Relaxed surfaces of TiHf3Ge4Ni4 (P-43m)

Miller indices refer to the conventional cell with roughly a = 5.8 Å. A slab's termination, or an adsorbate's site, needn't be the most stable one. Unless it was free, the lattice is the bulk crystal's, which may come from another functional.

A (111) slab (16 Ge, 12 Hf, 16 Ni and 4 Ti atoms), relaxed in r2SCAN with the first 24 atoms held:
48
Lattice="8.1633 0 0 4.0816 7.0696 0 0 0 26.6642" pbc="T T F"
Ge 0 0 10.833
Ge 4.082 0 10.833
Ge 2.041 3.535 10.833
Ge 6.122 3.535 10.833
Ni 8.163 4.713 11.611
Ni 2.085 1.204 11.684
Ni 6.078 1.204 11.684
Ni 4.082 4.662 11.684
Ti 4.082 2.357 12.499
Hf 8.163 2.357 12.499
Hf 6.122 5.891 12.499
Hf 10.204 5.891 12.499
Ge 2.041 1.178 14.165
Ge 6.122 1.178 14.165
Ge 4.082 4.713 14.165
Ge 8.163 4.713 14.165
Ni 4.082 2.357 14.944
Ni 8.163 2.305 15.017
Ni 6.078 5.917 15.017
Ni 10.249 5.917 15.017
Ti 0 0 15.832
Hf 4.082 0 15.832
Hf 2.041 3.535 15.832
Hf 6.122 3.535 15.832
Ge 4.082 2.357 7.752
Ge 8.163 2.396 7.784
Ge 6.156 5.872 7.784
Ge 10.17 5.872 7.784
Ni 0 0 8.304
Ni 6.158 3.556 8.322
Ni 10.168 3.556 8.322
Ni 8.163 7.028 8.322
Hf 2.042 1.179 9.147
Hf 6.121 1.179 9.147
Hf 4.082 4.712 9.147
Ti 8.163 4.713 9.132
Ge 8.163 2.336 17.496
Ge 4.082 2.357 17.507
Ge 6.105 5.901 17.496
Ge 10.222 5.901 17.496
Ni 0 0 18.305
Ni 6.15 3.551 18.385
Ni 10.176 3.551 18.385
Ni 8.163 7.038 18.385
Ti 8.163 4.713 18.941
Hf 2.035 1.175 19.14
Hf 6.128 1.175 19.14
Hf 4.082 4.719 19.14

A (110) slab (12 Ge, 9 Hf, 12 Ni and 3 Ti atoms), relaxed in r2SCAN:
36
Lattice="5.7723 0 0 0 8.1633 0 0 0 27.2449" pbc="T T F"
Ge 5.58 6.019 7.48
Ni 1.303 4.129 7.736
Hf 2.679 6.198 7.802
Hf 0.142 8.07 9.434
Ni 4.413 2.072 9.548
Ge 2.922 4.017 9.529
Ge 2.975 0.054 9.552
Ti 5.767 4.158 9.646
Ni 4.345 6.097 9.627
Ge 0.056 2.019 11.529
Ni 1.418 0.005 11.615
Hf 2.937 2.039 11.552
Ni 1.432 4.079 11.564
Hf 2.884 6.118 11.62
Ge 0.011 6.153 11.608
Ti 0.019 0.009 13.622
Ge 2.898 0.017 13.622
Ni 4.398 1.985 13.622
Hf 0.009 4.076 13.622
Ge 2.911 4.061 13.622
Ni 4.388 6.178 13.622
Ni 1.418 0.005 15.63
Hf 2.884 6.118 15.625
Ge 0.011 6.153 15.637
Ge 0.056 2.019 15.716
Hf 2.937 2.039 15.693
Ni 1.432 4.079 15.681
Ti 5.767 4.158 17.598
Ni 4.345 6.097 17.618
Ge 2.975 0.054 17.693
Ni 4.413 2.072 17.697
Ge 2.922 4.017 17.716
Hf 0.142 8.07 17.811
Hf 2.679 6.198 19.442
Ni 1.303 4.129 19.509
Ge 5.58 6.019 19.765

A (100) slab (8 Ge, 6 Hf, 8 Ni and 2 Ti atoms), relaxed in r2SCAN with the first 10 atoms held:
24
Lattice="5.7723 0 0 0 5.7723 0 0 0 26.5446" pbc="T T F"
Ge 0 0 11.798
Hf 2.886 0 11.798
Hf 0 2.886 11.798
Ge 2.886 2.886 11.798
Ni 4.361 1.412 13.272
Ni 1.412 4.361 13.272
Ti 0 0 14.684
Ge 2.886 0 14.684
Ge 0 2.886 14.684
Hf 2.886 2.886 14.684
Ni 1.364 4.408 7.742
Ge 2.915 0.007 8.852
Hf 2.961 2.811 8.911
Ge 5.766 2.857 8.852
Ti 5.698 0.074 9.005
Ni 1.428 1.428 10.352
Ni 4.345 4.345 10.352
Ni 1.402 1.4 16.068
Ni 4.372 4.37 16.068
Hf 0.095 2.981 17.538
Hf 2.791 5.677 17.538
Ge 5.766 0.006 17.615
Ge 2.892 2.88 17.605
Ni 4.324 1.448 18.795

A (221) slab (24 Ge, 18 Hf, 24 Ni and 6 Ti atoms), relaxed in r2SCAN with the first 28 atoms held:
72
Lattice="8.1633 0 0 4.0816 12.2449 0 0 0 26.5446" pbc="T T F"
Ge 4.082 1.361 11.348
Ge 8.163 1.361 11.348
Hf 6.122 7.483 11.348
Hf 10.204 7.483 11.348
Ni 2.085 2.751 11.84
Ni 6.078 2.751 11.84
Ti 4.082 4.082 12.31
Hf 8.163 4.082 12.31
Ge 6.122 10.204 12.31
Ge 10.204 10.204 12.31
Ni 8.163 11.55 12.739
Ni 4.082 11.52 12.823
Hf 2.041 0.68 13.272
Hf 6.122 0.68 13.272
Ge 4.082 6.803 13.272
Ge 8.163 6.803 13.272
Ni 6.078 8.193 13.764
Ni 10.249 8.193 13.764
Ge 2.041 3.401 14.234
Ge 6.122 3.401 14.234
Ti 4.082 9.524 14.234
Hf 8.163 9.524 14.234
Ni 4.082 4.747 14.663
Ni 8.163 4.717 14.747
Ge 0 0 15.196
Ge 4.082 0 15.196
Hf 2.041 6.122 15.196
Hf 6.122 6.122 15.196
Ge 4.082 2.998 7.751
Ge 8.163 3.012 7.77
Ni 2.018 4.198 8.105
Ni 6.146 4.198 8.105
Hf 4.082 5.655 8.537
Ti 8.163 5.567 8.623
Ge 6.153 11.665 8.752
Ge 10.173 11.665 8.752
Ni 8.163 0.702 8.933
Ni 4.082 0.66 8.958
Hf 2.047 2.09 9.39
Hf 6.116 2.09 9.39
Ge 4.082 8.224 9.43
Ge 8.163 8.213 9.484
Ni 6.18 9.534 9.854
Ni 10.146 9.534 9.854
Ti 8.163 10.837 10.343
Ge 2.063 4.791 10.418
Ge 6.1 4.791 10.418
Hf 4.082 10.84 10.362
Ni 4.082 6.062 10.932
Ni 8.163 6.101 10.856
Ni 1.998 1.351 15.689
Ni 6.165 1.351 15.689
Hf 4.082 2.719 16.127
Ti 8.163 2.707 16.103
Ge 6.104 8.892 16.158
Ge 10.222 8.892 16.158
Ni 4.082 10.227 16.617
Ni 8.163 10.223 16.699
Ge 4.082 5.489 17.119
Ge 8.163 5.463 17.108
Hf 6.111 11.61 17.198
Hf 10.215 11.61 17.198
Ni 6.15 6.856 17.632
Ni 10.177 6.856 17.632
Ti 8.163 8.156 17.861
Ge 2.019 2.186 18.038
Ge 6.144 2.186 18.038
Hf 4.082 8.21 18.056
Ni 8.163 3.452 18.395
Ni 4.082 3.486 18.48
Hf 2.024 4.799 18.989
Hf 6.139 4.799 18.989

A (110) slab (24 Ge, 18 Hf, 24 Ni and 6 Ti atoms), relaxed in r2SCAN:
72
Lattice="8.1633 0 0 0 11.5446 0 0 0 27.3339" pbc="T T F"
Hf 2.05 8.536 7.561
Hf 6.113 8.536 7.561
Ni 0 10.013 7.697
Ni 4.082 10.033 7.743
Ge 2.069 11.262 7.822
Ge 6.094 11.262 7.822
Ni 2.11 1.466 9.524
Ni 6.054 1.466 9.524
Ge 0 2.915 9.53
Hf 0 5.683 9.54
Hf 0 0.09 9.61
Ti 4.082 0.054 9.591
Ni 2.08 7.169 9.582
Ni 6.083 7.169 9.582
Ge 0 8.611 9.613
Ge 4.082 8.636 9.626
Ge 4.082 2.768 9.707
Ti 4.082 5.854 9.697
Ge 2.05 0.047 11.633
Ge 6.114 0.047 11.633
Hf 2.001 2.944 11.599
Hf 6.162 2.944 11.599
Ni 4.082 4.399 11.554
Ge 2.019 5.82 11.633
Ge 6.144 5.82 11.633
Hf 2.035 8.702 11.625
Hf 6.129 8.702 11.625
Ni 4.082 10.17 11.61
Ni 0 4.454 11.692
Ni 0 10.192 11.683
Ti 0 0.079 13.645
Hf 4.082 0.051 13.68
Ni 1.996 1.468 13.651
Ni 6.168 1.468 13.651
Ge 0 2.949 13.671
Ge 4.082 2.928 13.651
Hf 4.082 5.824 13.654
Ti 0 5.852 13.689
Ni 1.996 7.24 13.682
Ni 6.168 7.24 13.682
Ge 0 8.721 13.663
Ge 4.082 8.7 13.683
Ni 0 10.226 15.642
Ge 2.019 0.048 15.701
Ge 6.144 0.048 15.701
Hf 2.035 2.93 15.709
Hf 6.129 2.93 15.709
Ni 0 4.419 15.651
Ni 4.082 4.397 15.724
Ge 2.05 5.819 15.701
Ge 6.114 5.819 15.701
Hf 2.001 8.717 15.735
Hf 6.162 8.717 15.735
Ni 4.082 10.171 15.779
Ti 4.082 0.082 17.637
Ge 4.082 8.54 17.627
Ge 0 2.839 17.721
Ge 4.082 2.864 17.708
Ti 4.082 5.826 17.743
Hf 0 5.863 17.724
Ni 2.08 1.397 17.752
Ni 6.083 1.397 17.752
Ni 2.11 7.238 17.81
Ni 6.054 7.238 17.81
Ge 0 8.688 17.804
Hf 0 11.455 17.794
Ge 2.069 5.49 19.511
Ge 6.094 5.49 19.511
Ni 0 4.241 19.637
Ni 4.082 4.261 19.591
Hf 2.05 2.763 19.773
Hf 6.113 2.763 19.773
